Relaxed crystal structures

InAsO4 (I41/a), relaxed in r2SCAN:
{"group": "I4_1/a", "origin": 2, "cell": {"a": 4.833, "c": 11.182}, "sites": [["In", "4a", 0, 0.25, 0.125], ["As", "4b", 0, 0.25, 0.625], ["O", "16f", 0.163, 0.9945, 0.7029]]}
